Relaxed structures from a DFT study of these cases:
- SiH2I2 adsorbed on a full inhibitor layer of aniline (bound by aniline → C6H6N* + ½ H2; 4.5 per nm²) on bare TiN(100)
- the reaction SiH2I2 → SiH2I* + I* at a full inhibitor layer of aniline (bound by aniline → C6H6N* + ½ H2; 4.5 per nm²) on bare TiN(100)
- SiH2I2 adsorbed on a full inhibitor layer of aniline (bound by aniline → C6H6N* + ½ H2; 4.5 per nm²), less one molecule per cell, on bare TiN(100)
- the reaction SiH2I2 → SiH2I* + I* at a full inhibitor layer of aniline (bound by aniline → C6H6N* + ½ H2; 4.5 per nm²), less one molecule per cell, on bare TiN(100)
- the reaction [C6H6N]* + SiH2I2 → I* + [C6H6N]SiH2I* at a full inhibitor layer of aniline (bound by aniline → C6H6N* + ½ H2; 4.5 per nm²), less one molecule per cell, on bare TiN(100)

They can include metastable forms and reference structures, such as a clean host or a free molecule. Learned potentials proposed many of the starting structures, and made any amorphous part.

A slab (C42H44I2N87SiTi80), relaxed in r2SCAN+rVV10 with the first 80 atoms held:
256
Lattice="13.3585 0 0 0 13.3585 0 0 0 27.5" pbc="T T F"
N 0 0 6
N 6.679 0 6
Ti 4.676 0.668 6
Ti 11.355 0.668 6
N 2.672 1.336 6
N 9.351 1.336 6
Ti 0.668 2.004 6
Ti 7.347 2.004 6
N 5.343 2.672 6
N 12.023 2.672 6
Ti 3.34 3.34 6
Ti 10.019 3.34 6
N 1.336 4.008 6
N 8.015 4.008 6
Ti 6.011 4.676 6
Ti 12.691 4.676 6
N 4.008 5.343 6
N 10.687 5.343 6
Ti 2.004 6.011 6
Ti 8.683 6.011 6
N 0 6.679 6
N 6.679 6.679 6
Ti 4.676 7.347 6
Ti 11.355 7.347 6
N 2.672 8.015 6
N 9.351 8.015 6
Ti 0.668 8.683 6
Ti 7.347 8.683 6
N 5.343 9.351 6
N 12.023 9.351 6
Ti 3.34 10.019 6
Ti 10.019 10.019 6
N 1.336 10.687 6
N 8.015 10.687 6
Ti 6.011 11.355 6
Ti 12.691 11.355 6
N 4.008 12.023 6
N 10.687 12.023 6
Ti 2.004 12.691 6
Ti 8.683 12.691 6
Ti 0 0 8.112
Ti 6.679 0 8.112
N 4.676 0.668 8.112
N 11.355 0.668 8.112
Ti 2.672 1.336 8.112
Ti 9.351 1.336 8.112
N 0.668 2.004 8.112
N 7.347 2.004 8.112
Ti 5.343 2.672 8.112
Ti 12.023 2.672 8.112
N 3.34 3.34 8.112
N 10.019 3.34 8.112
Ti 1.336 4.008 8.112
Ti 8.015 4.008 8.112
N 6.011 4.676 8.112
N 12.691 4.676 8.112
Ti 4.008 5.343 8.112
Ti 10.687 5.343 8.112
N 2.004 6.011 8.112
N 8.683 6.011 8.112
Ti 0 6.679 8.112
Ti 6.679 6.679 8.112
N 4.676 7.347 8.112
N 11.355 7.347 8.112
Ti 2.672 8.015 8.112
Ti 9.351 8.015 8.112
N 0.668 8.683 8.112
N 7.347 8.683 8.112
Ti 5.343 9.351 8.112
Ti 12.023 9.351 8.112
N 3.34 10.019 8.112
N 10.019 10.019 8.112
Ti 1.336 10.687 8.112
Ti 8.015 10.687 8.112
N 6.011 11.355 8.112
N 12.691 11.355 8.112
Ti 4.008 12.023 8.112
Ti 10.687 12.023 8.112
N 2.004 12.691 8.112
N 8.683 12.691 8.112
N 13.357 0.007 10.242
Ti 4.695 0.653 10.223
Ti 11.364 0.657 10.232
N 2.676 1.328 10.241
N 9.354 1.331 10.236
Ti 0.677 2.021 10.231
Ti 7.352 2.001 10.23
N 5.339 2.678 10.24
N 12.017 2.679 10.241
Ti 3.313 3.35 10.223
Ti 9.992 3.357 10.222
Ti 6.057 4.688 10.229
Ti 12.73 4.689 10.229
N 4.008 5.343 10.247
N 10.686 5.345 10.249
Ti 1.96 6.002 10.22
Ti 8.64 6.004 10.223
Ti 4.701 7.33 10.219
Ti 11.378 7.333 10.223
N 2.678 8.007 10.235
N 9.356 8.007 10.241
Ti 0.67 8.684 10.233
Ti 7.35 8.68 10.23
N 5.339 9.358 10.24
N 12.015 9.353 10.243
Ti 3.314 10.034 10.217
Ti 9.989 10.033 10.224
Ti 12.727 11.348 10.235
Ti 6.053 11.369 10.232
N 4.011 12.022 10.245
N 10.687 12.022 10.244
Ti 1.975 12.679 10.236
Ti 8.643 12.68 10.22
N 6.676 0.007 10.259
N 1.338 4.006 10.253
N 8.017 4.001 10.256
N 6.677 6.686 10.259
N 13.356 6.687 10.26
N 1.338 10.682 10.26
N 8.016 10.68 10.256
Ti 2.657 1.343 12.243
Ti 9.353 1.339 12.225
Ti 5.352 2.663 12.22
Ti 12.031 2.666 12.225
Ti 4 5.346 12.236
Ti 10.679 5.346 12.239
Ti 2.666 8.018 12.219
Ti 9.34 8.018 12.231
Ti 5.351 9.343 12.221
Ti 12.035 9.355 12.232
Ti 3.997 12.03 12.24
Ti 10.674 12.023 12.235
N 4.648 0.67 12.328
N 11.337 0.671 12.347
N 0.665 2.004 12.342
N 7.351 2.005 12.332
N 3.363 3.337 12.328
N 10.039 3.332 12.34
N 6.004 4.677 12.336
N 12.684 4.681 12.342
N 2.016 6.019 12.325
N 8.693 6.016 12.329
N 4.646 7.347 12.324
N 11.325 7.348 12.33
N 0.675 8.689 12.34
N 7.349 8.682 12.334
N 3.369 10.005 12.319
N 10.036 10.013 12.334
N 6.006 11.358 12.343
N 8.694 12.696 12.327
Ti 13.339 13.348 12.286
N 12.678 11.351 12.366
N 2.008 12.699 12.355
Ti 1.366 4.001 12.521
Ti 8.047 3.998 12.531
Ti 6.649 6.668 12.518
Ti 13.33 6.67 12.519
Ti 1.381 10.678 12.522
Ti 8.043 10.68 12.527
Ti 6.654 13.35 12.517
H 3.115 1.913 14.362
H 2.848 8.337 14.435
H 9.709 8.549 14.432
N 6.595 0.183 14.494
H 9.486 1.753 14.518
N 1.434 4.014 14.491
N 8.09 4.059 14.499
N 6.561 6.829 14.493
N 13.27 6.856 14.49
N 1.575 10.726 14.499
N 8.095 10.707 14.5
H 5.114 4.558 14.587
H 11.803 4.611 14.614
H 5.183 11.264 14.598
H 7.134 0.999 14.777
H 7.695 4.954 14.789
H 0.487 7.647 14.774
H 7.119 7.627 14.793
H 1.327 11.65 14.842
H 7.652 11.56 14.834
H 0.994 4.856 14.857
H 10.394 11.782 14.854
H 12.423 10.411 15.141
I 12.977 0.29 15.337
C 2.568 2.016 15.299
C 2.481 8.651 15.41
C 9.218 8.734 15.387
C 9.112 2.083 15.486
C 1.749 3.148 15.5
C 5.155 5.112 15.52
C 11.869 5.161 15.548
C 8.425 9.89 15.549
C 5.246 11.8 15.54
C 8.41 3.3 15.589
C 5.883 6.317 15.577
C 12.621 6.353 15.593
C 1.863 9.908 15.558
Si 11.651 11.571 15.629
C 5.971 13.008 15.597
H 3.486 0.273 16.134
C 2.858 1.132 16.33
H 3.213 6.867 16.329
H 10.064 6.978 16.268
C 9.478 7.871 16.444
H 9.954 0.392 16.487
C 2.747 7.83 16.494
C 9.427 1.33 16.607
H 4.088 3.609 16.606
H 10.788 3.683 16.648
H 4.218 10.274 16.626
C 4.603 4.559 16.669
C 11.318 4.624 16.703
C 4.718 11.231 16.691
C 1.278 3.365 16.815
C 5.964 6.965 16.826
C 12.739 7 16.841
C 6.087 0.279 16.854
H 6.613 1.225 16.918
C 8.063 3.723 16.894
H 6.486 7.912 16.884
H 13.285 7.935 16.895
C 7.985 10.177 16.862
C 1.56 10.306 16.879
H 0.673 4.243 17.012
H 7.538 4.665 17.012
H 7.414 11.081 17.035
H 1.133 11.291 17.041
C 2.357 1.351 17.607
C 9 8.155 17.716
C 1.578 2.484 17.839
C 2.427 8.241 17.783
C 9.078 1.763 17.879
C 4.726 5.195 17.9
C 11.467 5.262 17.929
C 8.272 9.326 17.914
C 4.855 11.858 17.924
C 8.396 2.973 18.006
C 5.408 6.408 17.963
C 12.179 6.458 17.984
C 1.839 9.491 17.962
I 11.282 11.347 18.02
C 5.541 13.069 17.991
H 2.586 0.657 18.406
H 9.204 7.477 18.535
H 2.633 7.594 18.626
H 9.327 1.165 18.747
H 1.193 2.685 18.832
H 4.298 4.747 18.788
H 11.035 4.828 18.823
H 4.44 11.403 18.815
H 5.65 0.225 18.94
H 5.503 6.934 18.907
H 12.294 6.983 18.926
H 7.91 9.581 18.905
H 8.114 3.337 18.988
H 1.59 9.838 18.96

A slab (C42H44I2N87SiTi80), relaxed in r2SCAN+rVV10 with the first 80 atoms held:
256
Lattice="13.3585 0 0 0 13.3585 0 0 0 27.5" pbc="T T F"
N 0 0 6
N 6.679 0 6
Ti 4.676 0.668 6
Ti 11.355 0.668 6
N 2.672 1.336 6
N 9.351 1.336 6
Ti 0.668 2.004 6
Ti 7.347 2.004 6
N 5.343 2.672 6
N 12.023 2.672 6
Ti 3.34 3.34 6
Ti 10.019 3.34 6
N 1.336 4.008 6
N 8.015 4.008 6
Ti 6.011 4.676 6
Ti 12.691 4.676 6
N 4.008 5.343 6
N 10.687 5.343 6
Ti 2.004 6.011 6
Ti 8.683 6.011 6
N 0 6.679 6
N 6.679 6.679 6
Ti 4.676 7.347 6
Ti 11.355 7.347 6
N 2.672 8.015 6
N 9.351 8.015 6
Ti 0.668 8.683 6
Ti 7.347 8.683 6
N 5.343 9.351 6
N 12.023 9.351 6
Ti 3.34 10.019 6
Ti 10.019 10.019 6
N 1.336 10.687 6
N 8.015 10.687 6
Ti 6.011 11.355 6
Ti 12.691 11.355 6
N 4.008 12.023 6
N 10.687 12.023 6
Ti 2.004 12.691 6
Ti 8.683 12.691 6
Ti 0 0 8.112
Ti 6.679 0 8.112
N 4.676 0.668 8.112
N 11.355 0.668 8.112
Ti 2.672 1.336 8.112
Ti 9.351 1.336 8.112
N 0.668 2.004 8.112
N 7.347 2.004 8.112
Ti 5.343 2.672 8.112
Ti 12.023 2.672 8.112
N 3.34 3.34 8.112
N 10.019 3.34 8.112
Ti 1.336 4.008 8.112
Ti 8.015 4.008 8.112
N 6.011 4.676 8.112
N 12.691 4.676 8.112
Ti 4.008 5.343 8.112
Ti 10.687 5.343 8.112
N 2.004 6.011 8.112
N 8.683 6.011 8.112
Ti 0 6.679 8.112
Ti 6.679 6.679 8.112
N 4.676 7.347 8.112
N 11.355 7.347 8.112
Ti 2.672 8.015 8.112
Ti 9.351 8.015 8.112
N 0.668 8.683 8.112
N 7.347 8.683 8.112
Ti 5.343 9.351 8.112
Ti 12.023 9.351 8.112
N 3.34 10.019 8.112
N 10.019 10.019 8.112
Ti 1.336 10.687 8.112
Ti 8.015 10.687 8.112
N 6.011 11.355 8.112
N 12.691 11.355 8.112
Ti 4.008 12.023 8.112
Ti 10.687 12.023 8.112
N 2.004 12.691 8.112
N 8.683 12.691 8.112
Ti 4.696 0.653 10.222
Ti 11.372 0.651 10.221
N 2.677 1.329 10.243
N 9.356 1.331 10.236
Ti 0.676 2.019 10.226
Ti 7.35 2.004 10.23
N 5.338 2.679 10.241
N 12.018 2.677 10.246
Ti 3.314 3.352 10.22
Ti 9.995 3.354 10.224
Ti 6.057 4.687 10.231
Ti 12.732 4.684 10.229
N 4.008 5.343 10.247
N 10.688 5.343 10.25
Ti 1.96 6.002 10.218
Ti 8.641 5.997 10.218
Ti 4.7 7.332 10.219
Ti 11.381 7.331 10.221
N 2.678 8.008 10.234
N 9.357 8.008 10.235
Ti 0.668 8.685 10.229
Ti 7.345 8.675 10.232
N 5.338 9.359 10.243
N 12.017 9.353 10.242
Ti 3.312 10.036 10.219
Ti 9.999 10.036 10.243
Ti 6.05 11.369 10.243
Ti 12.73 11.351 10.231
N 4.007 12.024 10.244
Ti 1.966 12.682 10.232
Ti 8.646 12.683 10.234
N 6.678 0.007 10.26
N 13.357 0.008 10.257
N 1.339 4.006 10.25
N 8.019 3.999 10.256
N 6.677 6.683 10.258
N 13.356 6.686 10.258
N 1.338 10.683 10.257
N 8.017 10.679 10.251
N 10.688 12.021 10.253
Ti 2.658 1.344 12.241
Ti 9.349 1.332 12.227
Ti 5.351 2.666 12.223
Ti 12.039 2.657 12.241
Ti 4.003 5.348 12.235
Ti 10.683 5.34 12.239
Ti 2.664 8.023 12.216
Ti 9.343 8.008 12.21
Ti 5.348 9.34 12.225
Ti 12.034 9.349 12.24
Ti 3.997 12.03 12.239
N 4.647 0.672 12.326
N 11.326 0.673 12.292
N 0.678 2.016 12.309
N 7.351 2.007 12.328
N 3.363 3.337 12.327
N 10.04 3.33 12.339
N 6.006 4.677 12.344
N 12.686 4.679 12.343
N 2.017 6.022 12.318
N 8.696 6.013 12.327
N 4.645 7.348 12.325
N 11.326 7.342 12.334
N 0.676 8.685 12.325
N 7.347 8.673 12.335
N 3.358 10.012 12.334
N 12.687 11.35 12.34
Ti 10.689 12.021 12.258
N 2.005 12.702 12.349
N 8.696 12.699 12.342
N 10.033 10.005 12.369
Ti 8.04 10.686 12.407
N 6 11.359 12.355
Ti 13.34 13.355 12.372
Ti 1.371 4.005 12.538
Ti 8.05 3.997 12.538
Ti 6.654 6.672 12.508
Ti 13.331 6.669 12.505
Ti 1.363 10.682 12.541
Ti 6.647 13.357 12.511
H 3.064 1.908 14.416
H 2.799 8.343 14.426
N 6.579 0.213 14.491
H 9.613 1.8 14.503
N 8.101 4.039 14.506
N 1.451 4.062 14.485
N 6.575 6.87 14.501
N 13.295 6.866 14.481
H 9.515 8.637 14.478
N 1.441 10.694 14.505
N 7.948 10.736 14.535
H 5.186 4.564 14.617
H 11.78 4.659 14.642
H 5.045 11.366 14.604
H 7.175 0.989 14.775
H 1.024 4.928 14.814
H 7.69 4.919 14.815
H 0.534 7.646 14.752
H 7.047 7.728 14.774
H 12.117 9.478 14.841
H 10.64 11.44 14.772
H 7.354 11.52 14.799
H 1.025 11.565 14.847
I 12.884 0.341 15.138
C 2.581 2.099 15.374
C 2.475 8.674 15.41
C 9.183 2.075 15.465
C 1.79 3.25 15.536
C 5.217 5.123 15.547
C 9.418 9.055 15.488
Si 10.994 10.205 15.511
C 5.153 11.898 15.546
C 8.437 3.264 15.585
C 11.84 5.237 15.56
C 5.914 6.348 15.592
C 12.622 6.41 15.587
C 1.818 9.912 15.56
C 8.345 10.075 15.592
C 5.93 13.075 15.595
H 3.433 0.355 16.262
H 3.269 6.915 16.327
H 10.111 0.412 16.433
C 2.85 1.249 16.433
H 10.063 7.139 16.359
C 2.793 7.873 16.495
C 9.493 8.04 16.547
C 9.517 1.307 16.572
H 4.182 3.607 16.642
H 4.101 10.4 16.642
H 10.736 3.797 16.685
C 4.675 4.569 16.699
C 11.274 4.734 16.723
C 4.632 11.339 16.704
C 1.347 3.547 16.841
C 5.965 7.012 16.834
C 12.75 7.08 16.824
C 6.086 0.337 16.853
H 6.65 1.26 16.911
C 8.066 3.652 16.894
H 6.437 7.984 16.879
H 13.341 7.988 16.869
C 1.563 10.329 16.885
C 7.89 10.349 16.924
H 0.761 4.446 17.002
H 7.511 4.575 17.027
H 1.116 11.306 17.033
H 7.264 11.216 17.091
C 2.372 1.539 17.704
C 8.918 8.282 17.743
C 9.133 1.703 17.848
C 2.5 8.294 17.787
I 11.517 10.863 17.795
C 1.632 2.703 17.899
C 4.781 5.217 17.925
C 11.43 5.395 17.938
C 8.174 9.488 17.942
C 4.813 11.953 17.938
C 8.412 2.889 17.994
C 5.425 6.451 17.977
C 12.168 6.576 17.974
C 1.895 9.536 17.968
C 5.537 13.143 17.996
H 2.582 0.867 18.528
H 9.008 7.563 18.547
H 2.741 7.661 18.631
H 9.397 1.102 18.709
H 4.36 4.767 18.816
H 10.99 4.985 18.839
H 4.396 11.508 18.833
H 5.678 0.293 18.944
H 1.262 2.955 18.887
H 5.495 6.992 18.915
H 12.296 7.115 18.907
H 7.777 9.703 18.929
H 8.111 3.224 18.981
H 1.674 9.892 18.968

A slab (C42H44I2N87SiTi80), relaxed in r2SCAN+rVV10 with the first 80 atoms held:
256
Lattice="13.3585 0 0 0 13.3585 0 0 0 27.5" pbc="T T F"
N 0 0 6
N 6.679 0 6
Ti 4.676 0.668 6
Ti 11.355 0.668 6
N 2.672 1.336 6
N 9.351 1.336 6
Ti 0.668 2.004 6
Ti 7.347 2.004 6
N 5.343 2.672 6
N 12.023 2.672 6
Ti 3.34 3.34 6
Ti 10.019 3.34 6
N 1.336 4.008 6
N 8.015 4.008 6
Ti 6.011 4.676 6
Ti 12.691 4.676 6
N 4.008 5.343 6
N 10.687 5.343 6
Ti 2.004 6.011 6
Ti 8.683 6.011 6
N 0 6.679 6
N 6.679 6.679 6
Ti 4.676 7.347 6
Ti 11.355 7.347 6
N 2.672 8.015 6
N 9.351 8.015 6
Ti 0.668 8.683 6
Ti 7.347 8.683 6
N 5.343 9.351 6
N 12.023 9.351 6
Ti 3.34 10.019 6
Ti 10.019 10.019 6
N 1.336 10.687 6
N 8.015 10.687 6
Ti 6.011 11.355 6
Ti 12.691 11.355 6
N 4.008 12.023 6
N 10.687 12.023 6
Ti 2.004 12.691 6
Ti 8.683 12.691 6
Ti 0 0 8.112
Ti 6.679 0 8.112
N 4.676 0.668 8.112
N 11.355 0.668 8.112
Ti 2.672 1.336 8.112
Ti 9.351 1.336 8.112
N 0.668 2.004 8.112
N 7.347 2.004 8.112
Ti 5.343 2.672 8.112
Ti 12.023 2.672 8.112
N 3.34 3.34 8.112
N 10.019 3.34 8.112
Ti 1.336 4.008 8.112
Ti 8.015 4.008 8.112
N 6.011 4.676 8.112
N 12.691 4.676 8.112
Ti 4.008 5.343 8.112
Ti 10.687 5.343 8.112
N 2.004 6.011 8.112
N 8.683 6.011 8.112
Ti 0 6.679 8.112
Ti 6.679 6.679 8.112
N 4.676 7.347 8.112
N 11.355 7.347 8.112
Ti 2.672 8.015 8.112
Ti 9.351 8.015 8.112
N 0.668 8.683 8.112
N 7.347 8.683 8.112
Ti 5.343 9.351 8.112
Ti 12.023 9.351 8.112
N 3.34 10.019 8.112
N 10.019 10.019 8.112
Ti 1.336 10.687 8.112
Ti 8.015 10.687 8.112
N 6.011 11.355 8.112
N 12.691 11.355 8.112
Ti 4.008 12.023 8.112
Ti 10.687 12.023 8.112
N 2.004 12.691 8.112
N 8.683 12.691 8.112
N 0.001 0.007 10.229
Ti 4.705 0.672 10.226
Ti 11.352 0.67 10.22
N 2.677 1.331 10.246
N 9.345 1.331 10.249
Ti 0.666 2.038 10.228
Ti 7.327 1.976 10.238
N 12.019 2.676 10.248
Ti 3.335 3.344 10.228
Ti 10.023 3.342 10.241
Ti 6.02 4.674 10.214
Ti 12.719 4.673 10.239
N 3.994 5.346 10.243
Ti 1.947 6.006 10.242
Ti 8.639 6.022 10.228
N 6.678 6.681 10.244
Ti 4.71 7.327 10.223
Ti 11.4 7.324 10.234
N 9.363 8.007 10.236
Ti 0.679 8.703 10.243
Ti 7.348 8.683 10.216
N 12.014 9.349 10.24
N 5.335 9.359 10.24
Ti 3.306 10.034 10.222
Ti 9.984 10.03 10.215
N 8.016 10.682 10.25
Ti 12.728 11.334 10.214
Ti 6.055 11.369 10.228
N 4.018 12.025 10.241
N 10.688 12.021 10.24
Ti 1.996 12.67 10.219
Ti 8.65 12.681 10.216
N 5.34 2.675 10.265
N 1.341 4.009 10.262
N 8.016 3.996 10.254
N 10.683 5.342 10.253
N 0.001 6.687 10.269
N 2.679 8.006 10.252
N 1.338 10.685 10.266
N 6.678 13.356 10.26
Ti 2.685 1.36 12.245
N 6.009 4.701 12.245
Ti 4.01 5.33 12.237
Ti 10.681 5.325 12.244
Ti 2.677 8.036 12.239
Ti 9.345 8.001 12.22
Ti 5.355 9.341 12.212
Ti 12.03 9.363 12.226
Ti 3.993 12.025 12.234
Ti 10.681 12.03 12.225
Ti 13.35 13.347 12.208
N 11.355 0.65 12.322
N 4.657 0.667 12.335
Ti 9.359 1.338 12.252
N 0.661 1.979 12.325
N 7.36 1.986 12.333
Ti 11.999 2.652 12.287
N 3.342 3.337 12.322
Ti 8.002 4.013 12.267
N 12.675 4.666 12.337
N 4.674 7.351 12.343
N 7.343 8.682 12.275
N 10.029 10.004 12.331
N 6.015 11.338 12.326
N 12.667 11.357 12.33
N 2.01 12.712 12.313
N 8.712 12.68 12.327
Ti 5.354 2.669 12.389
N 10.004 3.333 12.369
N 2.007 6.034 12.365
N 8.683 6.012 12.381
N 11.348 7.345 12.356
N 0.68 8.727 12.359
N 3.358 10.013 12.351
Ti 1.332 3.981 12.514
Ti 6.653 6.677 12.534
Ti 13.33 6.696 12.531
Ti 8.056 10.658 12.533
Ti 6.671 13.336 12.534
Ti 1.34 10.707 12.59
H 1.989 1.292 14.432
H 4.924 11.294 14.361
N 6.61 0.025 14.492
N 1.408 3.913 14.483
N 13.351 6.717 14.532
N 6.676 6.789 14.494
N 8.028 10.525 14.489
H 10.691 10.933 14.489
N 1.399 11.215 14.514
H 1.669 12.194 14.501
H 4.019 6.364 14.677
H 11.123 8.216 14.688
H 7.082 0.866 14.822
H 13.018 2.282 14.824
H 7.641 6.793 14.82
H 7.075 10.371 14.814
H 0.963 4.738 14.871
H 0.924 6.464 14.853
H 11.8 0.112 15.095
C 11.965 2.264 15.088
I 5.707 3.311 15.085
C 11.29 1.056 15.257
C 2.342 1.826 15.318
H 11.887 4.4 15.29
C 11.333 3.472 15.372
C 5.075 11.7 15.356
C 2.015 3.183 15.477
C 4.454 6.91 15.507
C 5.84 7.16 15.527
H 1.038 8.752 15.451
C 10.215 10.993 15.464
C 5.961 12.785 15.536
C 12.511 6.857 15.623
C 11.364 7.67 15.593
C 8.832 10.759 15.576
C 9.958 1.067 15.653
H 9.419 0.134 15.782
C 1.135 10.861 15.82
C 9.329 2.272 15.946
C 10.019 3.485 15.858
H 3.254 0.081 16.171
H 10.026 5.478 16.196
C 0.986 9.525 16.21
H 3.785 10.246 16.248
C 2.981 1.117 16.326
H 8.298 2.279 16.282
N 9.423 4.667 16.304
C 4.447 11.084 16.429
H 2.583 7.072 16.531
H 12.064 11.355 16.47
H 1.093 12.897 16.525
C 3.648 7.275 16.573
C 10.998 11.209 16.586
C 2.337 3.779 16.712
C 6.36 7.789 16.673
C 10.59 7.862 16.73
H 7.422 8.012 16.705
H 9.751 8.546 16.686
H 2.16 4.84 16.841
C 12.793 6.199 16.839
C 1.03 11.855 16.813
H 0.285 5.529 16.892
C 8.282 10.761 16.877
C 6.163 13.222 16.862
H 6.835 0.696 17.041
H 7.219 10.582 16.992
C 3.261 1.721 17.544
C 0.787 9.205 17.544
H 7.223 3.906 17.601
C 2.931 3.059 17.728
Si 8.442 4.718 17.732
C 4.182 7.885 17.703
C 5.55 8.134 17.742
C 4.667 11.532 17.727
H 0.677 8.167 17.829
C 10.908 7.231 17.929
C 10.438 11.226 17.856
C 5.533 12.605 17.927
H 8.158 6.132 18.016
C 12.01 6.383 17.966
C 9.07 11 17.989
C 0.837 11.525 18.142
H 3.746 1.157 18.328
H 3.539 8.174 18.525
C 0.721 10.192 18.522
H 5.99 8.62 18.606
H 4.169 11.052 18.56
H 3.169 3.556 18.662
H 11.063 11.399 18.723
H 10.309 7.399 18.815
H 12.264 5.86 18.88
H 0.769 12.317 18.88
H 5.724 12.967 18.932
H 8.608 11.009 18.97
H 0.566 9.923 19.56
I 9.631 3.739 19.668
